Relaxed structures from a DFT study of Co on Ru's site at the antiphase boundary on (112) in RuAl (Pm-3m)

They can include metastable forms and reference structures, such as a clean host or a free molecule. Learned potentials proposed many of the starting structures, and made any amorphous part.

A guest at one site (Al80CoRu79, net moment 0.4 μB), relaxed in r2SCAN:
160
Lattice="8.4377 0 0 0 10.334 0 0 -1.3438 24.4593" pbc="T T T"
Al 2.092 1.11 0.588
Al 6.345 1.11 0.588
Ru 2.094 3.673 0.586
Ru 6.344 3.673 0.586
Al 2.109 6.267 0.574
Al 6.328 6.267 0.574
Ru 2.107 8.857 0.58
Ru 6.331 8.857 0.58
Co 0 1.964 1.792
Ru 4.219 1.963 1.793
Al 0 4.525 1.79
Al 4.219 4.544 1.784
Ru 0 7.13 1.793
Ru 4.219 7.13 1.792
Al 0 9.736 1.79
Al 4.219 9.716 1.795
Ru 2.094 0.251 3
Ru 6.343 0.251 3
Al 2.092 2.814 2.997
Al 6.346 2.814 2.997
Ru 2.107 5.402 3.006
Ru 6.33 5.402 3.006
Al 2.11 7.991 3.01
Al 6.328 7.991 3.01
Al 0 1.113 4.2
Al 4.219 1.101 4.22
Ru 0 3.675 4.205
Ru 4.219 3.683 4.218
Al 0 6.27 4.223
Al 4.219 6.27 4.221
Ru 0 8.858 4.219
Ru 4.219 8.852 4.224
Ru 2.107 1.972 5.435
Ru 6.33 1.972 5.435
Al 2.107 4.554 5.439
Al 6.331 4.554 5.439
Ru 2.11 7.138 5.443
Ru 6.327 7.138 5.443
Al 2.11 9.724 5.438
Al 6.328 9.724 5.438
Ru 0 0.259 6.647
Ru 4.219 0.256 6.652
Al 0 2.836 6.662
Al 4.219 2.831 6.664
Ru 0 5.425 6.653
Ru 4.219 5.421 6.651
Al 0 8.002 6.664
Al 4.219 8 6.667
Al 2.109 1.099 7.89
Al 6.328 1.099 7.89
Ru 2.11 3.694 7.868
Ru 6.328 3.694 7.868
Al 2.109 6.265 7.894
Al 6.328 6.265 7.894
Ru 2.109 8.862 7.868
Ru 6.329 8.862 7.868
Ru 0 1.97 9.118
Ru 4.219 1.969 9.121
Al 0 4.558 9.053
Al 4.219 4.558 9.054
Ru 0 7.136 9.12
Ru 4.219 7.136 9.12
Al 0 9.726 9.051
Al 4.219 9.726 9.054
Al 2.109 2.751 10.247
Al 6.328 2.751 10.247
Al 2.109 7.918 10.247
Al 6.328 7.918 10.247
Ru 2.109 0.169 10.453
Ru 6.328 0.169 10.453
Ru 2.11 5.336 10.455
Ru 6.328 5.336 10.455
Al 0 1.101 11.448
Al 4.219 1.1 11.449
Al 0 6.268 11.448
Al 4.219 6.268 11.449
Ru 0 3.688 11.552
Ru 4.219 3.688 11.552
Ru 0 8.856 11.551
Ru 4.219 8.855 11.552
Ru 2.109 4.062 12.837
Ru 6.328 4.062 12.837
Ru 2.109 9.23 12.836
Ru 6.328 9.23 12.836
Al 2.109 1.483 12.94
Al 6.328 1.483 12.94
Al 2.109 6.65 12.94
Al 6.328 6.65 12.94
Ru 0 2.415 13.934
Ru 4.219 2.415 13.934
Ru 0 7.582 13.934
Ru 4.219 7.582 13.934
Al 0 -0.167 14.141
Al 4.219 -0.167 14.141
Al 0 5 14.141
Al 4.219 5 14.141
Ru 2.109 0.614 15.268
Ru 6.328 0.614 15.268
Al 2.109 3.192 15.335
Al 6.328 3.192 15.335
Ru 2.109 5.781 15.268
Ru 6.328 5.781 15.268
Al 2.109 8.359 15.335
Al 6.329 8.359 15.335
Al 0 1.485 16.496
Al 4.219 1.486 16.496
Ru 0 4.057 16.521
Ru 4.219 4.057 16.519
Al 0 6.653 16.496
Al 4.219 6.652 16.495
Ru 0 9.224 16.52
Ru 4.219 9.224 16.52
Al 2.109 -0.251 17.723
Al 6.328 -0.251 17.723
Ru 2.109 2.326 17.738
Ru 6.328 2.326 17.738
Al 2.11 4.916 17.723
Al 6.328 4.916 17.723
Ru 2.11 7.493 17.737
Ru 6.328 7.493 17.737
Ru 4.219 0.611 18.949
Al 4.219 3.193 18.948
Ru 0 5.776 18.949
Ru 4.219 5.778 18.948
Al 0 8.359 18.948
Al 4.219 8.361 18.948
Ru 0 0.609 18.95
Al 0 3.191 18.95
Ru 2.11 -1.104 20.169
Ru 6.328 -1.104 20.169
Al 2.109 1.477 20.171
Al 6.329 1.477 20.171
Ru 2.109 4.062 20.17
Ru 6.328 4.062 20.17
Al 2.109 6.645 20.168
Al 6.328 6.645 20.168
Al 0 -0.241 21.389
Al 4.219 -0.236 21.387
Ru 0 2.342 21.39
Ru 4.219 2.345 21.385
Al 0 4.927 21.387
Al 4.219 4.929 21.384
Ru 0 7.511 21.384
Ru 4.219 7.514 21.385
Ru 2.108 0.622 22.608
Ru 6.33 0.622 22.608
Al 2.109 3.204 22.609
Al 6.328 3.204 22.609
Ru 2.11 5.789 22.601
Ru 6.327 5.789 22.601
Al 2.107 8.374 22.608
Al 6.331 8.374 22.608
Ru 0 -1.089 23.835
Ru 4.219 -1.096 23.822
Al 0 1.475 23.842
Al 4.219 1.487 23.824
Ru 0 4.062 23.821
Ru 4.219 4.068 23.816
Al 0 6.652 23.819
Al 4.219 6.653 23.821

A guest at one site (Al80CoRu79, net moment 1.9 μB), relaxed in r2SCAN:
160
Lattice="8.4377 0 0 0 10.334 0 0 -1.3438 24.4593" pbc="T T T"
Al 2.109 1.101 0.574
Al 6.328 1.101 0.574
Ru 2.11 3.684 0.578
Ru 6.328 3.684 0.578
Al 2.109 6.268 0.575
Al 6.329 6.268 0.575
Ru 2.11 8.852 0.577
Ru 6.328 8.852 0.577
Ru 0 1.962 1.795
Ru 4.219 1.962 1.795
Al 0 4.546 1.79
Al 4.219 4.546 1.792
Ru 0 7.129 1.796
Ru 4.219 7.129 1.792
Al 0 9.713 1.791
Al 4.219 9.713 1.79
Ru 2.11 0.238 3.013
Ru 6.328 0.238 3.013
Al 2.11 2.821 3.014
Al 6.328 2.821 3.014
Ru 2.109 5.405 3.012
Ru 6.329 5.405 3.012
Al 2.109 7.988 3.012
Al 6.328 7.988 3.012
Al 0 1.103 4.23
Al 4.219 1.103 4.23
Ru 0 3.684 4.228
Ru 4.219 3.684 4.23
Al 0 6.268 4.232
Al 4.219 6.271 4.224
Ru 0 8.85 4.229
Ru 4.219 8.853 4.228
Ru 2.109 7.135 5.448
Ru 6.329 7.135 5.448
Al 2.11 9.72 5.449
Al 6.328 9.72 5.449
Ru 2.111 1.968 5.452
Ru 6.327 1.968 5.452
Al 2.108 4.552 5.451
Al 6.329 4.552 5.451
Ru 0 0.246 6.657
Ru 4.219 0.255 6.663
Al 0 2.829 6.67
Al 4.219 2.832 6.682
Ru 0 5.415 6.667
Ru 4.219 5.423 6.65
Al 0 7.991 6.679
Al 4.219 7.999 6.67
Al 2.116 1.093 7.904
Al 6.322 1.093 7.904
Ru 2.105 3.688 7.885
Ru 6.333 3.688 7.885
Al 2.108 6.258 7.898
Al 6.33 6.258 7.898
Ru 2.109 8.855 7.877
Ru 6.329 8.855 7.877
Al 4.219 4.557 9.044
Ru 0 1.948 9.119
Ru 4.219 1.975 9.143
Al 0 4.537 9.084
Ru 0 7.114 9.14
Ru 4.219 7.133 9.117
Al 0 9.707 9.063
Al 4.219 9.724 9.062
Al 2.073 2.747 10.268
Al 6.365 2.747 10.268
Al 2.11 7.91 10.252
Al 6.328 7.91 10.252
Ru 2.107 0.165 10.457
Ru 6.33 0.165 10.457
Ru 2.123 5.322 10.455
Ru 6.315 5.322 10.455
Al 0 1.085 11.456
Al 4.219 1.079 11.457
Ru 4.219 3.671 11.53
Al 0 6.194 11.466
Al 4.219 6.258 11.45
Co 0 3.666 11.564
Ru 0 8.829 11.559
Ru 4.219 8.837 11.551
Ru 2.098 4.087 12.814
Ru 6.34 4.087 12.814
Ru 2.108 9.23 12.837
Ru 6.329 9.23 12.837
Al 2.11 1.498 12.932
Al 6.328 1.498 12.932
Al 2.105 6.663 12.945
Al 6.332 6.663 12.945
Ru 0 2.432 13.899
Ru 4.219 2.422 13.922
Ru 0 7.586 13.945
Ru 4.219 7.582 13.94
Al 0 -0.157 14.134
Al 4.219 -0.163 14.135
Al 0 5.004 14.146
Al 4.219 4.995 14.129
Ru 2.11 0.624 15.259
Ru 6.328 0.624 15.259
Al 2.108 3.203 15.32
Al 6.33 3.203 15.32
Ru 2.111 5.792 15.274
Ru 6.326 5.792 15.274
Al 2.109 8.368 15.334
Al 6.329 8.368 15.334
Al 0 1.5 16.474
Al 4.219 1.495 16.486
Ru 0 4.066 16.517
Ru 4.219 4.064 16.512
Al 0 6.661 16.491
Al 4.219 6.659 16.494
Ru 0 9.237 16.515
Ru 4.219 9.233 16.514
Al 2.11 -0.243 17.716
Al 6.328 -0.243 17.716
Ru 2.107 2.333 17.726
Ru 6.33 2.333 17.726
Al 2.111 4.921 17.719
Al 6.327 4.921 17.719
Ru 2.109 7.502 17.733
Ru 6.328 7.502 17.733
Ru 0 0.618 18.937
Ru 4.219 0.617 18.942
Al 0 3.2 18.944
Al 4.219 3.199 18.94
Ru 0 5.785 18.942
Ru 4.219 5.783 18.944
Al 0 8.368 18.943
Al 4.219 8.367 18.943
Ru 2.11 -1.098 20.162
Ru 6.328 -1.098 20.162
Al 2.109 1.483 20.161
Al 6.329 1.483 20.161
Ru 2.11 4.067 20.163
Ru 6.328 4.067 20.163
Al 2.109 6.65 20.163
Al 6.328 6.65 20.163
Al 0 -0.236 21.377
Al 4.219 -0.236 21.379
Ru 0 2.347 21.38
Ru 4.219 2.347 21.379
Al 0 4.93 21.378
Al 4.219 4.931 21.38
Ru 0 7.514 21.379
Ru 4.219 7.515 21.379
Ru 2.109 0.623 22.597
Ru 6.329 0.623 22.597
Al 2.11 3.206 22.601
Al 6.328 3.206 22.601
Ru 2.109 5.79 22.597
Ru 6.329 5.79 22.597
Al 2.109 8.374 22.6
Al 6.328 8.374 22.6
Ru 0 -1.099 23.814
Ru 4.219 -1.1 23.815
Al 0 1.485 23.818
Al 4.219 1.484 23.816
Ru 0 4.068 23.814
Ru 4.219 4.067 23.815
Al 0 6.652 23.818
Al 4.219 6.651 23.816

A guest at one site (Al80CoRu79, net moment 0.4 μB), relaxed in r2SCAN:
160
Lattice="8.4377 0 0 0 10.334 0 0 -1.3438 24.4593" pbc="T T T"
Al 2.109 1.099 0.576
Al 6.328 1.1 0.575
Ru 2.109 3.684 0.577
Ru 6.328 3.683 0.578
Al 2.109 6.267 0.576
Al 6.328 6.266 0.576
Ru 2.109 8.85 0.578
Ru 6.328 8.85 0.578
Ru 0 1.96 1.795
Ru 4.219 1.96 1.795
Al 0 4.544 1.792
Al 4.219 4.544 1.792
Ru 0 7.127 1.795
Ru 4.219 7.127 1.795
Al 0 9.711 1.792
Al 4.219 9.711 1.792
Ru 2.109 0.236 3.014
Ru 6.328 0.236 3.011
Al 2.109 2.819 3.012
Al 6.328 2.819 3.014
Ru 2.109 5.403 3.014
Ru 6.328 5.403 3.014
Al 2.109 7.986 3.014
Al 6.328 7.987 3.013
Al 4.22 1.1 4.23
Al 8.437 1.1 4.23
Ru 0 3.681 4.229
Ru 4.219 3.681 4.229
Al 0 6.267 4.23
Al 4.218 6.267 4.23
Ru 0 8.849 4.229
Ru 4.219 8.849 4.229
Ru 2.109 1.966 5.446
Ru 6.328 1.967 5.449
Ru 2.109 7.132 5.449
Ru 6.328 7.133 5.45
Al 6.328 9.719 5.449
Al 2.109 4.55 5.452
Al 6.328 4.549 5.452
Al 2.109 9.716 5.452
Ru 0.002 0.249 6.664
Ru 4.217 0.249 6.664
Al 0.001 2.825 6.676
Al 4.218 2.825 6.676
Ru 4.22 5.413 6.661
Ru 8.437 5.413 6.661
Al 0.002 7.992 6.674
Al 4.217 7.992 6.674
Al 2.109 1.083 7.898
Al 6.328 1.084 7.902
Ru 2.109 3.677 7.882
Ru 6.328 3.677 7.883
Al 2.109 6.252 7.899
Al 6.328 6.252 7.901
Ru 6.328 8.848 7.873
Ru 2.109 8.854 7.89
Ru 0.012 1.945 9.138
Ru 4.207 1.945 9.138
Al 0 4.546 9.061
Al 4.219 4.546 9.061
Ru 0.001 7.127 9.129
Ru 4.217 7.127 9.129
Al 0.001 9.712 9.056
Al 4.217 9.712 9.056
Al 2.109 7.927 10.25
Al 6.328 7.906 10.249
Al 2.109 2.739 10.257
Al 6.328 2.733 10.254
Co 2.109 0.15 10.413
Ru 6.328 0.16 10.461
Ru 2.109 5.33 10.453
Ru 6.328 5.321 10.461
Al 0.043 1.061 11.448
Al 4.176 1.061 11.448
Al 0.005 6.249 11.454
Al 4.214 6.249 11.454
Ru 0.007 8.86 11.529
Ru 4.212 8.86 11.529
Ru 0.001 3.663 11.554
Ru 4.218 3.663 11.554
Ru 2.109 4.082 12.84
Ru 6.328 4.062 12.838
Ru 6.328 9.226 12.828
Ru 2.109 9.314 12.784
Al 6.328 1.484 12.918
Al 2.109 6.69 12.931
Al 6.328 6.651 12.938
Al 2.109 1.533 12.982
Ru 4.225 2.425 13.942
Ru 8.432 2.425 13.942
Ru 0.002 7.597 13.923
Ru 4.217 7.597 13.923
Al 0.001 -0.157 14.138
Al 4.218 -0.157 14.138
Al -0.001 5.011 14.138
Al 4.22 5.011 14.138
Ru 2.109 0.63 15.277
Ru 6.328 0.623 15.257
Al 2.109 3.209 15.338
Al 6.328 3.202 15.336
Ru 2.109 5.799 15.258
Ru 6.328 5.793 15.263
Al 2.109 8.382 15.307
Al 6.328 8.37 15.331
Al 4.222 1.495 16.495
Al 8.435 1.495 16.495
Ru 0 4.069 16.516
Ru 4.219 4.069 16.516
Al 0 6.664 16.488
Al 4.218 6.664 16.488
Ru 0.001 9.232 16.513
Ru 4.217 9.232 16.513
Al 2.109 -0.243 17.722
Al 6.328 -0.244 17.714
Ru 2.109 2.336 17.735
Ru 6.328 2.334 17.735
Al 2.109 4.927 17.717
Al 6.328 4.925 17.719
Ru 2.109 7.505 17.724
Ru 6.328 7.501 17.732
Ru 4.22 0.616 18.944
Ru 8.436 0.616 18.944
Al 0 3.2 18.944
Al 4.219 3.2 18.944
Ru 0 5.785 18.943
Ru 4.219 5.785 18.943
Al 0.001 8.366 18.942
Al 4.218 8.366 18.942
Ru 2.109 -1.099 20.165
Ru 6.328 -1.099 20.163
Al 2.109 1.482 20.164
Al 6.328 1.483 20.165
Ru 2.109 4.07 20.164
Ru 6.328 4.069 20.164
Al 6.328 6.65 20.164
Al 2.109 6.651 20.159
Al 0 -0.236 21.38
Al 4.219 -0.236 21.38
Ru 0 2.347 21.38
Ru 4.219 2.347 21.38
Al 0 4.931 21.379
Al 4.219 4.931 21.379
Ru 0 7.514 21.38
Ru 4.218 7.514 21.38
Ru 2.109 0.623 22.599
Ru 6.328 0.623 22.598
Al 2.109 3.206 22.601
Al 6.328 3.206 22.601
Ru 2.109 5.79 22.597
Ru 6.328 5.79 22.599
Al 2.109 8.373 22.602
Al 6.328 8.373 22.601
Ru 0 -1.1 23.816
Ru 4.219 -1.1 23.816
Al 0 1.483 23.818
Al 4.219 1.483 23.818
Ru 0 4.067 23.815
Ru 4.219 4.067 23.815
Al 0 6.65 23.818
Al 4.218 6.65 23.818

A guest at one site (Al80CoRu79, net moment 0.1 μB), relaxed in r2SCAN:
160
Lattice="8.4377 0 0 0 10.334 0 0 -1.3438 24.4593" pbc="T T T"
Al 2.109 1.101 0.577
Al 6.329 1.101 0.577
Ru 2.11 3.684 0.58
Ru 6.328 3.684 0.58
Al 2.109 6.268 0.578
Al 6.328 6.268 0.578
Ru 2.11 8.851 0.579
Ru 6.328 8.851 0.579
Ru 0 1.963 1.798
Ru 4.219 1.964 1.796
Al 0 4.547 1.794
Al 4.219 4.547 1.794
Ru 0 7.13 1.798
Ru 4.219 7.13 1.799
Al 0 9.714 1.794
Al 4.219 9.714 1.793
Ru 2.11 0.241 3.015
Ru 6.328 0.241 3.015
Al 2.11 2.823 3.017
Al 6.328 2.823 3.017
Ru 2.109 5.407 3.016
Ru 6.329 5.407 3.016
Al 2.109 7.991 3.017
Al 6.329 7.991 3.017
Al 0 1.107 4.235
Al 4.219 1.109 4.23
Ru 0 3.688 4.232
Ru 4.219 3.688 4.231
Al 0 6.275 4.235
Al 4.219 6.273 4.236
Ru 0 8.858 4.232
Ru 4.219 8.857 4.232
Ru 2.109 1.974 5.455
Ru 6.329 1.974 5.455
Al 2.11 4.557 5.456
Al 6.328 4.557 5.456
Ru 2.11 7.141 5.453
Ru 6.328 7.141 5.453
Al 2.106 9.726 5.453
Al 6.332 9.726 5.453
Ru 0 0.273 6.681
Ru 4.219 0.259 6.658
Al 0 2.829 6.684
Al 4.219 2.835 6.679
Ru 0 5.419 6.666
Ru 4.219 5.418 6.667
Al 0 8.003 6.674
Al 4.219 8 6.677
Al 2.1 1.1 7.905
Al 6.338 1.1 7.905
Ru 2.09 3.675 7.891
Ru 6.348 3.675 7.891
Al 2.109 6.261 7.9
Al 6.328 6.261 7.9
Ru 2.106 8.865 7.881
Ru 6.331 8.865 7.881
Co 0 1.965 9.113
Ru 4.219 1.969 9.131
Al 0 4.543 9.062
Al 4.219 4.554 9.057
Ru 0 7.136 9.127
Ru 4.219 7.134 9.127
Al 0 9.739 9.054
Al 4.219 9.726 9.051
Al 2.081 2.74 10.239
Al 6.356 2.74 10.239
Al 2.11 7.915 10.253
Al 6.328 7.915 10.253
Ru 2.096 0.185 10.438
Ru 6.342 0.185 10.438
Ru 2.107 5.328 10.456
Ru 6.331 5.328 10.456
Al 0 1.118 11.407
Al 4.219 6.269 11.449
Al 4.219 1.101 11.452
Ru 0 3.663 11.525
Ru 4.219 3.688 11.549
Al 0 6.266 11.451
Ru 0 8.864 11.545
Ru 4.219 8.868 11.543
Ru 2.109 4.064 12.832
Ru 6.329 4.064 12.832
Ru 2.109 9.233 12.827
Ru 6.329 9.233 12.827
Al 2.099 1.485 12.931
Al 6.338 1.485 12.931
Al 2.11 6.65 12.937
Al 6.328 6.65 12.937
Ru 0 2.419 13.932
Ru 4.219 2.412 13.923
Ru 0 7.582 13.924
Ru 4.219 7.583 13.925
Al 0 -0.163 14.13
Al 4.219 -0.166 14.134
Al 0 4.999 14.137
Al 4.219 4.999 14.135
Ru 2.109 0.615 15.26
Ru 6.328 0.615 15.26
Al 2.11 3.192 15.33
Al 6.328 3.192 15.33
Ru 2.11 5.781 15.262
Ru 6.328 5.781 15.262
Al 2.109 8.36 15.327
Al 6.328 8.36 15.327
Al 0 1.486 16.489
Al 4.219 1.486 16.489
Ru 0 4.058 16.515
Ru 4.219 4.057 16.513
Al 0 6.653 16.49
Al 4.219 6.653 16.489
Ru 0 9.224 16.511
Ru 4.219 9.224 16.512
Al 2.109 -0.251 17.716
Al 6.329 -0.251 17.716
Ru 2.11 2.326 17.731
Ru 6.328 2.326 17.731
Al 2.11 4.916 17.718
Al 6.328 4.916 17.718
Ru 2.109 7.493 17.73
Ru 6.328 7.493 17.73
Ru 0 0.61 18.942
Ru 4.219 0.61 18.942
Al 0 3.193 18.943
Al 4.219 3.193 18.943
Ru 0 5.777 18.943
Ru 4.219 5.777 18.943
Al 0 8.36 18.941
Al 4.219 8.36 18.942
Ru 2.109 -1.104 20.163
Ru 6.328 -1.104 20.163
Al 2.109 1.478 20.164
Al 6.328 1.478 20.164
Ru 2.109 4.063 20.164
Ru 6.328 4.063 20.164
Al 2.11 6.645 20.163
Al 6.328 6.645 20.163
Al 0 -0.24 21.38
Al 4.219 -0.24 21.38
Ru 0 2.343 21.381
Ru 4.219 2.344 21.38
Al 0 4.927 21.381
Al 4.219 4.927 21.38
Ru 0 7.51 21.38
Ru 4.219 7.511 21.381
Ru 2.109 0.62 22.599
Ru 6.328 0.62 22.599
Al 2.11 3.204 22.602
Al 6.328 3.204 22.602
Ru 2.109 5.788 22.599
Ru 6.328 5.788 22.599
Al 2.109 8.371 22.602
Al 6.328 8.371 22.602
Ru 0 -1.101 23.817
Ru 4.219 -1.101 23.817
Al 0 1.482 23.82
Al 4.219 1.483 23.818
Ru 0 4.066 23.817
Ru 4.219 4.066 23.817
Al 0 6.65 23.819
Al 4.219 6.649 23.82

A guest at one site (Al80CoRu79, net moment 0.4 μB), relaxed in r2SCAN:
160
Lattice="8.4377 0 0 0 10.334 0 0 -1.3438 24.4593" pbc="T T T"
Al 2.109 1.122 0.575
Al 6.328 1.103 0.579
Co 2.109 3.685 0.575
Ru 6.328 3.684 0.576
Al 2.109 6.247 0.574
Al 6.328 6.265 0.569
Ru 2.109 8.851 0.576
Ru 6.328 8.851 0.576
Ru 0.015 1.974 1.783
Ru 4.203 1.974 1.783
Al 0.017 4.537 1.776
Al 4.201 4.537 1.776
Ru 0.002 7.125 1.788
Ru 4.217 7.125 1.788
Al 0 9.715 1.789
Al 4.219 9.715 1.789
Ru 2.109 0.244 3.004
Ru 6.328 0.238 3.009
Al 2.109 2.831 2.985
Al 6.328 2.819 3.004
Ru 2.109 5.395 2.989
Ru 6.328 5.403 3.003
Al 2.109 7.988 3.008
Al 6.328 7.988 3.007
Al 0 1.106 4.218
Al 4.219 1.106 4.218
Ru 0.002 3.686 4.216
Ru 4.217 3.686 4.216
Al 0.003 6.27 4.219
Al 4.216 6.27 4.219
Ru -0.001 8.853 4.223
Ru 4.22 8.853 4.223
Ru 2.109 1.975 5.437
Ru 6.328 1.971 5.442
Al 2.109 4.559 5.437
Al 6.328 4.554 5.439
Ru 2.109 7.141 5.443
Ru 6.328 7.137 5.441
Al 2.109 9.725 5.44
Al 6.328 9.723 5.442
Ru 0 0.259 6.652
Ru 4.219 0.259 6.652
Al 0 2.837 6.664
Al 4.219 2.837 6.664
Ru -0.001 5.425 6.652
Ru 4.22 5.425 6.652
Al 0 8.002 6.668
Al 4.219 8.002 6.668
Al 2.109 1.1 7.892
Al 6.328 1.099 7.894
Ru 2.109 3.695 7.867
Ru 6.328 3.694 7.869
Al 2.109 6.266 7.894
Al 6.328 6.265 7.895
Ru 2.109 8.862 7.869
Ru 6.328 8.862 7.87
Ru 0 1.971 9.121
Ru 4.219 1.971 9.121
Al 0 4.56 9.054
Al 4.219 4.56 9.054
Ru 0 7.138 9.123
Ru 4.219 7.138 9.123
Al 0 9.727 9.054
Al 4.219 9.727 9.054
Al 2.109 2.752 10.247
Al 6.328 2.752 10.248
Al 2.109 7.919 10.248
Al 6.328 7.919 10.249
Ru 2.109 0.17 10.454
Ru 6.328 0.17 10.455
Ru 2.109 5.337 10.455
Ru 6.328 5.337 10.455
Al 0 1.101 11.449
Al 4.219 1.101 11.449
Al 0 6.268 11.45
Al 4.219 6.268 11.45
Ru 0 3.689 11.553
Ru 4.219 3.689 11.553
Ru 0 8.856 11.553
Ru 4.219 8.856 11.553
Ru 2.109 4.062 12.838
Ru 6.328 4.062 12.837
Ru 2.109 9.229 12.837
Ru 6.328 9.229 12.837
Al 2.109 1.483 12.94
Al 6.328 1.483 12.94
Al 2.109 6.649 12.941
Al 6.328 6.649 12.94
Ru 0 2.414 13.935
Ru 4.219 2.414 13.935
Ru 0 7.581 13.935
Ru 4.219 7.581 13.935
Al 0 -0.168 14.141
Al 4.219 -0.168 14.141
Al 0 4.999 14.142
Al 4.219 4.999 14.142
Ru 2.109 0.613 15.268
Ru 6.328 0.613 15.268
Al 2.109 3.191 15.337
Al 6.328 3.191 15.336
Ru 2.109 5.78 15.269
Ru 6.328 5.78 15.268
Al 2.109 8.358 15.336
Al 6.328 8.358 15.336
Al 0 1.485 16.496
Al 4.219 1.485 16.496
Ru 0 4.056 16.521
Ru 4.219 4.056 16.521
Al 0 6.652 16.497
Al 4.219 6.652 16.497
Ru 0 9.223 16.52
Ru 4.219 9.223 16.52
Al 2.109 -0.253 17.723
Al 6.328 -0.252 17.723
Ru 2.109 2.324 17.74
Ru 6.328 2.326 17.738
Al 2.109 4.913 17.725
Al 6.328 4.915 17.723
Ru 2.109 7.491 17.739
Ru 6.328 7.492 17.738
Ru 0 0.61 18.949
Ru 4.219 0.61 18.949
Ru 0 5.776 18.95
Ru 4.219 5.776 18.95
Al 0 8.36 18.948
Al 4.219 8.36 18.948
Al 0 3.191 18.952
Al 4.218 3.191 18.952
Ru 2.109 -1.104 20.168
Ru 6.328 -1.1 20.169
Al 2.109 1.477 20.174
Al 6.328 1.481 20.172
Ru 2.109 4.062 20.174
Ru 6.328 4.065 20.169
Al 2.109 6.644 20.171
Al 6.328 6.647 20.169
Al 0.002 -0.237 21.387
Al 4.216 -0.237 21.387
Ru 0.002 2.344 21.391
Ru 4.217 2.344 21.391
Al 0 4.927 21.388
Al 4.219 4.927 21.388
Ru -0.001 7.512 21.383
Ru 4.22 7.512 21.383
Ru 2.109 0.633 22.619
Ru 6.328 0.625 22.606
Al 2.109 3.196 22.626
Al 6.328 3.208 22.608
Ru 2.109 5.784 22.604
Ru 6.328 5.79 22.599
Al 2.109 8.373 22.604
Al 6.328 8.374 22.605
Ru 0.002 -1.096 23.819
Ru 4.217 -1.096 23.819
Al 0.017 1.492 23.831
Al 4.202 1.492 23.831
Ru 0.016 4.055 23.825
Ru 4.203 4.055 23.825
Al 0 6.649 23.817
Al 4.219 6.649 23.817
